Relaxed point defects in U2O10KTl7 (P1)

Each is one defect in a periodic cell, named by the atoms that it adds and removes. Nearby atoms may have rearranged, and its site needn't be the most stable one. Unless it was free, the lattice is the bulk crystal's, which may come from another functional.

N in place of one O atom (K3NO29Tl21U6, charge +1), loosely relaxed in r2SCAN:
60
Lattice="-6.3622 7.0814 0.0009 5.0764 4.672 7.9226 9.7353 2.4094 -7.9252" pbc="T T T"
Tl 6.557 3.383 -6.391
O 2.591 9.101 -5.97
Tl 5.361 7.28 -5.515
O 9.179 6.674 -4.895
K 10.396 4.253 -4.837
O 1.941 6.46 -4.631
O 0.046 8.635 -4.482
O 7.081 8.615 -4.401
U 2.031 8.355 -3.994
O 4.017 8.1 -3.501
O 8.529 3.174 -3.252
Tl 7.122 5.251 -3.151
Tl 5.15 2.281 -2.373
Tl 5.821 9.325 -2.342
O 8.529 7.338 -2.056
O 1.494 7.764 -1.933
Tl 3.957 6.093 -1.795
Tl 10.95 6.126 -1.64
Tl -3.16 6.207 -1.496
O 5.806 7.354 -0.765
Tl 2.722 10.18 -0.846
Tl 2.064 3.086 -0.743
O 0.471 4.969 -0.708
O -1.126 7.428 -0.743
O 12.855 7.372 -0.663
O 7.544 5.023 -0.569
Tl 9.829 10.197 -0.646
O 8.304 12.18 -0.548
U 0.733 6.954 -0.127
U 7.747 7.024 -0.073
O 2.626 6.613 0.444
O 7.883 9 0.378
O 0.138 1.96 0.463
O 9.661 6.72 0.629
Tl -1.379 3.921 0.655
O -4.417 6.766 0.68
Tl 6.423 11.055 0.728
Tl 5.64 4.111 0.888
Tl 4.571 7.983 1.484
Tl -2.47 8.094 1.629
O 0.412 8.293 1.552
O 6.892 6.619 1.88
N 0 6.988 1.949
Tl 3.361 11.929 2.384
Tl 2.53 4.849 2.467
K 8.415 8.836 3.041
O 6.383 4.028 3.281
O 4.434 6.132 3.421
K 1.572 8.987 3.654
U 6.417 5.908 3.949
U -0.637 5.978 3.989
O 8.418 5.738 4.415
O 1.354 5.753 4.544
O 6.471 7.793 4.641
Tl 5.094 9.806 4.685
O -0.628 7.78 4.833
Tl -1.94 9.928 4.808
Tl 3.259 6.842 5.66
O 5.844 5.128 5.948
U -1.277 11.746 7.918

N in place of one O atom (K3NO29Tl21U6, charge +3), loosely relaxed in r2SCAN:
60
Lattice="-6.3622 7.0814 0.0009 5.0764 4.672 7.9226 9.7353 2.4094 -7.9252" pbc="T T T"
U 9.716 2.457 -7.903
Tl 6.536 3.371 -6.37
O 2.528 9.194 -5.98
Tl 5.349 7.254 -5.572
K 10.346 4.272 -4.815
O 1.938 6.467 -4.758
O 0.038 8.585 -4.46
O 7.149 8.602 -4.484
U 2.033 8.312 -4.023
O 4.043 8.053 -3.605
Tl 7.156 5.244 -3.166
O 2.142 10.176 -3.205
Tl 5.056 2.285 -2.532
Tl 5.782 9.324 -2.361
O 8.577 7.331 -2.079
O 1.626 7.552 -1.992
Tl 4.011 6.076 -1.911
Tl 10.91 6.084 -1.544
Tl -3.252 6.194 -1.4
O 0.449 4.879 -0.784
O 5.812 7.334 -0.821
O -0.986 7.446 -0.814
Tl 2.685 10.143 -0.839
Tl 2.081 3.087 -0.712
O 12.844 7.387 -0.72
O 7.54 5.003 -0.634
Tl 9.818 10.137 -0.591
O 8.384 12.246 -0.415
U 0.755 6.85 -0.221
U 7.725 7.006 -0.108
O 7.835 8.982 0.345
O 0.077 1.993 0.443
O 2.463 6.434 0.544
O 9.624 6.702 0.605
Tl -1.418 3.931 0.715
Tl 6.41 11.046 0.675
Tl 5.712 4.042 0.862
O -4.351 6.909 0.854
Tl 4.621 7.951 1.506
O 0.597 8.471 1.507
Tl -2.525 7.994 1.604
O 6.834 6.571 1.86
N -0.095 7.485 1.948
Tl 3.372 11.87 2.343
Tl 2.673 4.772 2.675
O -0.391 4.412 2.945
K 8.402 8.879 2.967
O 6.232 4.001 3.303
O 4.452 6.235 3.569
K 1.52 9.083 3.815
U 6.424 5.87 3.975
U -0.632 6.055 4.012
O 8.4 5.532 4.405
O 1.345 6.055 4.365
Tl 5.127 9.679 4.601
O 6.623 7.739 4.695
Tl -2.006 9.933 4.92
O -0.767 7.795 4.983
Tl 3.256 6.943 5.738
O 5.909 5.08 6.022

N in place of one O atom (K3NO29Tl21U6, atomic moments summing to 0.7 μB), loosely relaxed in r2SCAN:
60
Lattice="-6.3622 7.0814 0.0009 5.0764 4.672 7.9226 9.7353 2.4094 -7.9252" pbc="T T T"
Tl 6.6 3.413 -6.365
O 2.612 9.112 -5.971
Tl 5.299 7.241 -5.523
K 10.454 4.159 -4.793
O 1.983 6.455 -4.688
O 9.042 6.407 -4.578
O 0.047 8.581 -4.478
O 7.047 8.512 -4.401
U 2.032 8.321 -3.973
U 9.053 8.295 -3.921
O 4.025 8.106 -3.484
O 2.091 10.19 -3.218
Tl 0.059 5.223 -3.148
Tl 7.108 5.226 -3.133
Tl 5.138 2.222 -2.349
Tl 5.828 9.318 -2.313
O 1.497 7.537 -1.986
O 8.545 7.537 -1.926
Tl 3.887 6.135 -1.578
Tl 10.949 6.159 -1.606
O -1.26 7.397 -0.792
Tl 2.096 3.077 -0.719
O 5.796 7.436 -0.664
O 12.878 7.435 -0.666
Tl 2.738 10.175 -0.713
Tl 9.801 10.158 -0.727
O 0.615 5.101 -0.611
O 7.588 5.118 -0.522
O 8.312 12.202 -0.534
U 0.702 7.083 -0.068
U -6.332 7.085 -0.007
U 7.743 7.093 0.016
O 0.199 1.953 0.462
O 0.793 9.041 0.458
O 7.892 9.063 0.497
Tl 5.685 3.971 0.738
O -4.358 6.748 0.683
O 2.648 6.783 0.667
O 9.669 6.78 0.714
Tl 6.413 11.071 0.742
Tl -1.32 4.061 0.781
Tl -2.349 7.899 1.537
Tl 4.59 8.073 1.574
N -0.195 6.567 1.886
O 6.922 6.713 1.976
Tl 2.572 4.905 2.386
Tl 3.341 11.931 2.386
K 1.373 8.834 3.128
O 6.338 4.029 3.221
K 8.421 8.836 3.154
O 4.393 6.155 3.476
U 6.387 5.893 3.953
O 8.386 5.687 4.415
O 1.338 5.731 4.478
O -0.655 7.782 4.693
O 6.445 7.752 4.736
Tl -1.948 9.924 4.761
Tl 3.17 6.92 5.633
O 5.863 5.059 5.939
Tl 1.91 10.781 6.275

N in place of one O atom (K3NO29Tl21U6, charge +2, atomic moments summing to 0.7 μB), loosely relaxed in r2SCAN:
60
Lattice="-6.3622 7.0814 0.0009 5.0764 4.672 7.9226 9.7353 2.4094 -7.9252" pbc="T T T"
Tl 6.556 3.396 -6.397
O 2.575 9.126 -5.978
Tl 5.383 7.326 -5.533
O 9.169 6.694 -4.861
K 10.365 4.264 -4.832
O 1.944 6.465 -4.648
O 0.045 8.64 -4.514
O 7.164 8.712 -4.484
U 2.028 8.36 -4.016
O 4.021 8.115 -3.514
O 8.512 3.169 -3.264
Tl 7.135 5.247 -3.185
Tl 5.134 2.241 -2.416
Tl 5.812 9.337 -2.325
O 8.484 7.365 -2.047
O 1.443 7.777 -1.963
Tl 4.025 6.082 -1.888
Tl 10.941 6.102 -1.598
Tl -3.186 6.211 -1.404
Tl 2.704 10.191 -0.85
Tl 2.059 3.081 -0.773
O 0.466 4.947 -0.81
O 5.779 7.349 -0.762
O 12.845 7.363 -0.681
O 7.545 5.036 -0.598
O -1.088 7.406 -0.586
Tl 9.83 10.183 -0.601
O 8.337 12.196 -0.502
U 0.773 6.887 -0.21
U 7.726 7.03 -0.069
U -0.005 0.018 -0.003
O 0.1 1.987 0.447
O 2.598 6.528 0.382
O 7.853 9.003 0.387
O 9.65 6.741 0.617
Tl -1.388 3.925 0.674
O -4.417 6.852 0.731
Tl 6.42 11.066 0.729
Tl 5.633 4.194 0.832
Tl 4.566 7.975 1.471
Tl -2.564 8.215 1.614
O 0.547 8.271 1.608
O 6.858 6.584 1.867
N 0.165 7.065 1.997
Tl 3.375 11.928 2.335
Tl 2.626 4.791 2.568
K 8.429 8.839 3.02
O 6.296 4.018 3.262
O 4.415 6.168 3.454
K 1.582 9.117 3.746
U 6.412 5.881 3.947
U -0.633 5.99 4.043
O 8.411 5.633 4.407
O 1.343 5.75 4.539
O 6.528 7.767 4.631
Tl 5.113 9.75 4.593
O -0.596 7.795 4.877
Tl -1.948 9.9 4.869
Tl 3.243 6.863 5.68
O 5.863 5.116 5.959
